Relaxed point defects in Al2Mo3O12 (Pbcn)

Each is one defect in a periodic cell, named by the atoms that it adds and removes. Nearby atoms may have rearranged, and its site needn't be the most stable one. Unless it was free, the lattice is the bulk crystal's, which may come from another functional.

Cr in place of one Al atom (Al7CrMo12O48, charge +3), loosely relaxed in r2SCAN:
68
Lattice="0 9.0476 0 0 0 9.1303 12.541 0 0" pbc="T T T"
O 9.521 1.59 0.053
O 9.343 6.153 0.104
Cr 1.543 2.259 0.316
Al 4.832 6.813 0.342
O 12.354 1.655 0.664
O 6.533 6.116 0.655
O 8.06 3.686 0.851
O 10.849 8.233 0.86
Mo 10.745 0.914 1.087
O 7.074 1.243 1.075
Mo 8.086 5.426 1.108
O 11.77 5.725 1.06
O 1.221 3.637 1.471
O 5.064 8.258 1.495
O 2.156 1.286 1.704
O 4.135 5.749 1.742
Mo 6.279 0.23 2.274
Mo 12.523 4.74 2.273
O 10.419 1.234 2.773
O 8.385 5.749 2.81
O 11.342 3.698 3.019
O 7.464 8.24 3.045
Mo 1.822 0.961 3.499
O 5.451 1.225 3.466
Mo 4.441 5.45 3.458
O 0.79 5.727 3.457
O 4.485 3.708 3.722
O 0.279 1.681 3.848
O 1.733 8.289 3.765
O 5.979 6.156 3.893
Al 10.989 2.25 4.261
Al 7.748 6.796 4.253
O 3.033 1.673 4.512
O 3.162 6.161 4.456
O 9.339 2.916 4.64
O 9.484 7.424 4.63
Al 4.836 2.262 4.861
Al 1.488 6.772 4.879
O 12.288 7.372 5.235
O 6.533 2.927 5.258
O 10.841 0.803 5.396
O 8.023 5.36 5.439
O 11.766 3.297 5.646
O 7.056 7.859 5.638
Mo 10.731 8.106 5.642
Mo 8.091 3.624 5.67
O 5.043 0.849 6.085
O 1.181 5.313 6.085
O 4.127 3.327 6.331
O 2.157 7.77 6.371
Mo 12.533 4.288 6.846
Mo 6.247 8.84 6.843
O 8.41 3.284 7.373
O 10.424 7.793 7.353
O 7.432 0.825 7.638
O 11.347 5.292 7.629
Mo 4.466 3.644 8.003
O 5.433 7.823 8.028
O 0.835 3.247 8.096
Mo 1.82 8.077 8.054
O 1.744 0.857 8.349
O 4.449 5.358 8.256
O 5.99 2.96 8.446
O 0.278 7.385 8.45
Al 7.787 2.254 8.811
Al 10.989 6.782 8.797
O 3.137 2.858 9.072
O 3.036 7.404 9.089

Cr in place of one Al atom (Al7CrMo12O48, charge +1, atomic moments summing to 1.8 μB), loosely relaxed in r2SCAN:
68
Lattice="0 9.0476 0 0 0 9.1303 12.541 0 0" pbc="T T T"
O 9.492 1.595 0.046
O 9.346 6.17 0.077
Cr 1.521 2.259 0.321
Al 4.797 6.795 0.31
O 6.543 6.137 0.648
O 12.297 1.659 0.655
O 8.057 3.702 0.831
O 10.835 8.23 0.86
O 11.755 5.704 1.043
Mo 10.729 0.919 1.079
O 7.075 1.238 1.072
Mo 8.097 5.444 1.084
O 5.086 8.24 1.493
O 1.25 3.704 1.57
O 2.142 1.187 1.702
O 4.146 5.749 1.739
Mo 6.283 0.225 2.271
Mo 0.002 4.748 2.282
O 10.401 1.249 2.77
O 8.401 5.76 2.79
O 7.485 8.247 3.045
O 11.355 3.713 3.063
Mo 1.814 0.94 3.465
O 5.467 1.222 3.465
Mo 4.456 5.451 3.45
O 0.776 5.782 3.461
O 4.522 3.712 3.714
O 1.752 8.265 3.741
O 0.262 1.637 3.858
O 5.999 6.168 3.875
Al 11.019 2.264 4.244
Al 7.765 6.794 4.239
O 3.05 1.665 4.46
O 3.191 6.156 4.455
O 9.329 2.904 4.623
O 9.491 7.404 4.634
Al 4.8 2.261 4.866
Al 1.497 6.78 4.877
O 6.533 2.9 5.252
O 12.289 7.415 5.256
O 10.792 0.811 5.39
O 8.016 5.347 5.415
O 7.073 7.844 5.634
O 11.744 3.279 5.659
Mo 8.089 3.608 5.656
Mo 10.727 8.118 5.655
O 1.188 5.307 6.045
O 5.051 0.818 6.058
O 4.121 3.287 6.328
O 2.166 7.762 6.337
Mo 12.535 4.299 6.836
Mo 6.26 8.834 6.831
O 8.421 3.283 7.357
O 10.411 7.817 7.364
O 7.448 0.824 7.615
O 11.34 5.332 7.59
Mo 4.461 3.614 8.015
O 5.461 7.825 8.025
Mo 1.833 8.104 8.028
O 0.821 3.31 8.071
O 1.779 0.822 8.223
O 4.504 5.347 8.243
O 6.004 2.925 8.44
O 0.279 7.405 8.446
Al 7.775 2.26 8.801
Al 11.045 6.782 8.799
O 3.205 2.898 9.088
O 3.063 7.411 9.065

Cr in place of one Al atom (Al7CrMo12O48, charge -1, atomic moments summing to 3.6 μB), loosely relaxed in r2SCAN:
68
Lattice="0 9.0476 0 0 0 9.1303 12.541 0 0" pbc="T T T"
O 9.482 1.637 0.083
O 9.316 6.16 0.056
Al 4.772 6.799 0.313
Cr 1.509 2.265 0.354
O 12.265 1.573 0.739
O 6.542 6.174 0.693
O 8.016 3.713 0.843
O 10.746 8.205 0.864
O 11.73 5.725 1.027
Mo 10.699 0.896 1.125
O 7.059 1.223 1.071
Mo 8.093 5.456 1.095
O 5.069 8.233 1.528
O 1.273 3.807 1.637
O 4.152 5.738 1.742
O 2.235 1.16 1.813
Mo 6.275 0.219 2.283
Mo 12.501 4.764 2.298
O 10.352 1.191 2.827
O 8.424 5.766 2.801
O 11.295 3.668 3.022
O 7.482 8.235 3.049
Mo 4.457 5.425 3.448
Mo 1.829 0.901 3.5
O 5.486 1.209 3.498
O 0.662 5.805 3.537
O 4.547 3.682 3.684
O 1.759 8.205 3.734
O 0.242 1.594 3.868
O 6.003 6.155 3.883
Al 11.046 2.261 4.224
Al 7.77 6.787 4.245
O 3.18 6.096 4.445
O 3.065 1.635 4.531
O 9.309 2.891 4.611
O 9.48 7.42 4.64
Al 4.769 2.259 4.886
Al 1.477 6.772 4.887
O 6.535 2.895 5.255
O 12.273 7.477 5.306
O 10.748 0.845 5.434
O 8.021 5.345 5.417
O 11.709 3.31 5.618
O 7.066 7.829 5.642
Mo 8.094 3.6 5.657
Mo 10.702 8.151 5.684
O 5.085 0.824 6.09
O 1.186 5.33 6.06
O 4.133 3.311 6.307
O 2.194 7.732 6.308
Mo 12.493 4.328 6.82
Mo 6.291 8.84 6.851
O 8.451 3.282 7.354
O 10.346 7.841 7.381
O 7.512 0.813 7.607
O 11.279 5.374 7.566
O 0.734 3.347 8.028
Mo 4.495 3.628 8.007
Mo 1.836 8.092 8.007
O 1.838 0.787 8.146
O 5.505 7.855 8.067
O 4.578 5.373 8.244
O 6.049 2.897 8.403
O 0.232 7.452 8.425
Al 7.785 2.263 8.805
Al 11.054 6.787 8.796
O 3.283 2.944 9.061
O 3.081 7.406 9.075

Cr in place of one Al atom (Al7CrMo12O48, charge -3, atomic moments summing to 1.8 μB), loosely relaxed in r2SCAN:
68
Lattice="0 9.0476 0 0 0 9.1303 12.541 0 0" pbc="T T T"
O 9.487 1.691 0.054
O 9.296 6.179 0.055
Cr 1.486 2.276 0.299
Al 4.787 6.791 0.323
O 12.266 1.62 0.707
O 6.532 6.178 0.738
O 10.767 8.219 0.825
O 7.977 3.696 0.863
O 7.075 1.175 1.037
Mo 10.698 0.927 1.107
Mo 8.091 5.442 1.109
O 11.66 5.746 1.103
O 1.152 3.743 1.508
O 5.021 8.244 1.523
O 2.145 1.275 1.83
O 4.111 5.765 1.756
Mo 6.274 0.205 2.275
Mo 12.504 4.76 2.306
O 10.408 1.22 2.843
O 8.45 5.735 2.823
O 7.486 8.199 3.04
O 11.319 3.701 3.103
Mo 1.825 0.897 3.511
O 5.521 1.208 3.513
Mo 4.446 5.421 3.463
O 0.818 5.731 3.513
O 4.529 3.66 3.643
O 1.747 8.178 3.638
O 6.024 6.103 3.887
O 0.263 1.593 3.965
Al 7.751 6.775 4.237
Al 11.053 2.256 4.259
O 3.094 1.604 4.523
O 3.23 6.167 4.509
O 9.321 2.863 4.642
O 9.465 7.418 4.629
Al 4.786 2.268 4.876
Al 1.506 6.791 4.875
O 6.536 2.931 5.213
O 12.261 7.443 5.213
O 8.027 5.371 5.441
O 10.755 0.825 5.457
O 7.033 7.815 5.619
O 11.71 3.288 5.656
Mo 8.097 3.617 5.66
Mo 10.705 8.126 5.66
O 5.088 0.854 6.102
O 1.218 5.414 6.116
O 2.12 7.896 6.249
O 4.133 3.343 6.261
Mo 12.518 4.342 6.828
Mo 6.3 8.847 6.85
O 8.417 3.316 7.373
O 10.379 7.806 7.361
O 7.557 0.819 7.57
O 11.285 5.363 7.61
O 0.784 3.314 8.007
Mo 4.496 3.62 7.984
Mo 1.821 8.075 8.001
O 5.545 7.856 8.099
O 1.758 0.756 8.306
O 4.624 5.372 8.258
O 6.03 2.842 8.432
O 0.254 7.363 8.443
Al 7.773 2.256 8.799
Al 11.04 6.78 8.818
O 3.236 2.923 8.987
O 3.086 7.373 9.025

Cr in place of one Al atom (Al7CrMo12O48, charge -2, atomic moments summing to 4.5 μB), loosely relaxed in r2SCAN:
68
Lattice="0 9.0476 0 0 0 9.1303 12.541 0 0" pbc="T T T"
O 9.476 1.638 0.091
O 9.331 6.146 0.069
Al 4.776 6.804 0.314
Cr 1.517 2.269 0.354
O 6.547 6.176 0.692
O 12.247 1.562 0.784
O 7.997 3.699 0.848
O 10.741 8.192 0.872
O 7.044 1.212 1.046
O 11.763 5.72 1.007
Mo 10.68 0.885 1.143
Mo 8.093 5.443 1.101
O 5.052 8.229 1.535
O 1.287 3.799 1.653
O 4.15 5.735 1.73
O 2.247 1.148 1.798
Mo 6.277 0.213 2.283
Mo 12.501 4.753 2.298
O 8.426 5.742 2.815
O 10.329 1.174 2.851
O 11.286 3.649 3.004
O 7.498 8.216 3.033
Mo 4.451 5.414 3.441
Mo 1.83 0.894 3.49
O 5.513 1.198 3.524
O 0.632 5.789 3.562
O 4.56 3.667 3.664
O 1.731 8.189 3.713
O 0.237 1.589 3.878
O 6 6.144 3.891
Al 11.05 2.257 4.222
Al 7.758 6.784 4.238
O 3.162 6.092 4.432
O 3.077 1.627 4.512
O 9.323 2.899 4.619
O 9.475 7.428 4.641
Al 4.773 2.264 4.89
Al 1.475 6.773 4.884
O 6.545 2.905 5.247
O 12.265 7.478 5.315
O 8.026 5.362 5.432
O 10.749 0.85 5.452
O 11.722 3.323 5.605
O 7.049 7.829 5.626
Mo 8.101 3.611 5.662
Mo 10.693 8.154 5.692
O 5.082 0.836 6.101
O 1.197 5.34 6.083
O 4.128 3.313 6.293
O 2.189 7.75 6.296
Mo 12.492 4.334 6.821
Mo 6.297 8.848 6.848
O 8.466 3.285 7.362
O 10.329 7.844 7.388
O 7.542 0.812 7.584
O 11.272 5.389 7.55
O 0.694 3.342 8.047
Mo 4.506 3.649 8.002
Mo 1.838 8.109 8
O 1.844 0.807 8.138
O 5.526 7.869 8.084
O 4.577 5.406 8.222
O 6.062 2.887 8.371
O 0.224 7.472 8.409
Al 7.778 2.258 8.795
Al 11.056 6.789 8.799
O 3.311 2.983 9.093
O 3.08 7.421 9.068

Cr in place of one Al atom (Al7CrMo12O48, atomic moments summing to 2.7 μB), relaxed in r2SCAN:
68
Lattice="0 9.0476 0 0 0 9.1303 12.541 0 0" pbc="T T T"
O 9.475 1.6 0.053
O 9.328 6.167 0.058
Cr 1.509 2.264 0.316
Al 4.786 6.79 0.306
O 12.254 1.62 0.68
O 6.54 6.141 0.665
O 8.055 3.704 0.839
O 10.8 8.208 0.862
O 11.731 5.707 1.043
Mo 10.708 0.903 1.093
O 7.069 1.232 1.073
Mo 8.097 5.446 1.085
O 5.089 8.231 1.499
O 1.232 3.73 1.569
O 4.141 5.753 1.744
O 2.185 1.184 1.776
Mo 6.281 0.222 2.273
Mo 12.53 4.753 2.281
O 10.382 1.24 2.791
O 8.414 5.765 2.789
O 7.488 8.245 3.047
O 11.336 3.719 3.06
Mo 4.46 5.444 3.449
Mo 1.822 0.929 3.48
O 5.472 1.214 3.474
O 0.764 5.794 3.459
O 4.542 3.704 3.696
O 1.767 8.24 3.739
O 0.257 1.63 3.868
O 6.005 6.169 3.871
Al 11.036 2.263 4.235
Al 7.77 6.791 4.238
O 3.059 1.654 4.497
O 3.199 6.136 4.459
O 9.325 2.897 4.613
O 9.489 7.401 4.636
Al 4.782 2.26 4.871
Al 1.496 6.782 4.872
O 6.542 2.883 5.244
O 12.286 7.44 5.26
O 10.772 0.818 5.4
O 8.014 5.34 5.407
O 11.724 3.288 5.644
O 7.077 7.834 5.637
Mo 8.093 3.599 5.65
Mo 10.721 8.128 5.66
O 1.185 5.325 6.025
O 5.065 0.811 6.062
O 4.141 3.297 6.311
O 2.172 7.762 6.332
Mo 12.52 4.319 6.818
Mo 6.271 8.832 6.835
O 8.44 3.28 7.349
O 10.397 7.833 7.368
O 7.467 0.817 7.61
O 11.317 5.359 7.577
O 0.803 3.356 8.027
Mo 4.485 3.622 8.008
O 5.476 7.834 8.038
Mo 1.83 8.098 8.026
O 1.774 0.799 8.216
O 4.528 5.365 8.245
O 6.042 2.926 8.423
O 0.271 7.403 8.446
Al 7.779 2.261 8.799
Al 11.044 6.783 8.797
O 3.273 2.908 9.058
O 3.067 7.415 9.07

Cr in place of one Al atom (Al15CrMo24O96, charge +2, atomic moments summing to 0.9 μB), loosely relaxed in r2SCAN:
136
Lattice="0 9.0476 9.1303 0 9.0476 -9.1303 -12.541 9.0476 0" pbc="T T T"
O -4.499 12.75 -8.281
Mo -1.808 9.977 -8.043
O -8.414 14.815 -7.358
O -2.129 10.285 -6.352
O -1.21 12.74 -6.107
Mo -8.091 14.509 -5.653
Mo -10.724 19.033 -5.655
O -11.728 14.805 -5.646
O -8.03 12.77 -5.386
O -10.799 17.312 -5.391
O -6.537 15.213 -5.25
O -12.276 19.744 -5.287
Al -1.521 11.313 -4.854
Al -4.774 15.845 -4.888
O -9.49 19.748 -4.659
O -9.333 15.225 -4.627
O -3.06 7.409 -4.499
O -3.22 11.932 -4.498
Al -7.752 11.295 -4.271
Al -11.042 15.825 -4.239
O -0.263 7.387 -3.883
O -6.021 11.954 -3.863
O -1.734 9.849 -3.738
O -4.519 14.386 -3.723
O -5.485 7.839 -3.486
Mo -1.815 8.107 -3.48
O -0.779 12.355 -3.505
Mo -4.458 12.651 -3.47
O -5.474 16.881 -3.485
O -7.478 18.905 -3.054
O -7.486 9.884 -3.033
O -11.347 14.361 -3.045
O -8.415 12.357 -2.78
O -10.408 16.849 -2.794
O -8.421 21.377 -2.797
Mo -0.006 4.3 -2.274
Mo -6.281 8.834 -2.281
Mo -6.273 17.875 -2.282
Mo -12.529 22.395 -2.287
O -2.144 7.8 -1.778
O -4.144 12.34 -1.763
O -2.119 16.861 -1.754
O -1.202 5.319 -1.507
O -5.086 9.872 -1.507
O -1.189 14.377 -1.513
O -5.075 18.908 -1.505
O -7.081 7.834 -1.08
Mo -8.082 12.662 -1.102
O -7.068 16.86 -1.088
Mo -10.721 17.157 -1.086
O -11.74 21.391 -1.089
Mo -8.098 21.698 -1.092
O -11.711 12.337 -1.044
O -8.044 14.378 -0.854
O -10.81 9.904 -0.848
O -10.788 18.891 -0.823
O -6.553 11.962 -0.681
O -12.271 16.431 -0.682
O -6.543 20.997 -0.68
O -12.266 25.516 -0.664
Al -1.504 6.805 -0.323
Al -4.735 11.294 -0.312
Al -1.515 15.799 -0.323
Al -4.796 20.365 -0.325
O -9.487 7.419 -0.052
O -9.474 16.435 -0.075
O -9.335 20.984 -0.07
O -9.39 11.91 -0.017
O -3.186 6.146 0.08
O -3.044 10.667 0.068
O -3.218 15.215 0.082
O -3.043 19.719 0.072
Al -7.738 6.775 0.327
Cr -11.006 11.305 0.33
Al -7.753 15.869 0.343
Al -11.04 20.36 0.33
O -0.201 1.664 0.667
O -5.989 6.156 0.681
O -0.257 10.685 0.694
O -6.018 15.191 0.676
O -4.518 12.752 0.837
O -1.731 17.299 0.844
O -1.73 8.224 0.856
Mo -4.439 5.445 1.098
O -0.779 5.713 1.069
Mo -1.804 9.968 1.1
O -5.503 10.289 1.072
Mo -4.461 14.492 1.097
O -0.794 14.807 1.087
O -5.443 19.313 1.083
O -7.481 8.242 1.508
O -11.306 12.691 1.546
O -7.465 17.294 1.523
O -11.342 21.818 1.512
O -10.376 10.238 1.702
O -8.415 14.79 1.752
O -10.391 19.342 1.789
Mo -0.01 4.733 2.284
Mo -6.278 9.274 2.281
Mo -6.25 18.318 2.283
Mo -12.536 22.849 2.288
O -4.117 5.765 2.8
O -2.14 10.283 2.799
O -4.144 14.801 2.799
O -5.072 8.247 3.046
O -1.185 12.77 3.073
O -5.059 17.278 3.053
O -7.087 10.271 3.481
Mo -8.094 14.495 3.466
O -11.767 14.782 3.473
Mo -10.716 19.033 3.49
O -7.047 19.32 3.483
O -8.03 12.756 3.727
O -10.786 17.291 3.754
O -6.548 15.207 3.883
O -12.269 19.741 3.899
Al -1.5 11.304 4.235
Al -4.78 15.832 4.252
O -9.353 15.199 4.473
O -9.478 19.747 4.521
O -3.058 7.42 4.648
O -3.192 11.947 4.648
Al -7.736 11.316 4.902
Al -11.047 15.833 4.889
O -0.256 7.409 5.257
O -5.989 11.935 5.253
O -1.738 9.861 5.415
O -4.516 14.388 5.418
Mo -1.812 8.122 5.665
O -0.792 12.342 5.673
Mo -4.439 12.648 5.668
O -11.33 14.391 6.081
O -10.371 16.841 6.367
O -4.11 12.328 7.373
Mo -10.716 17.15 8.053
O -8.04 14.394 8.291
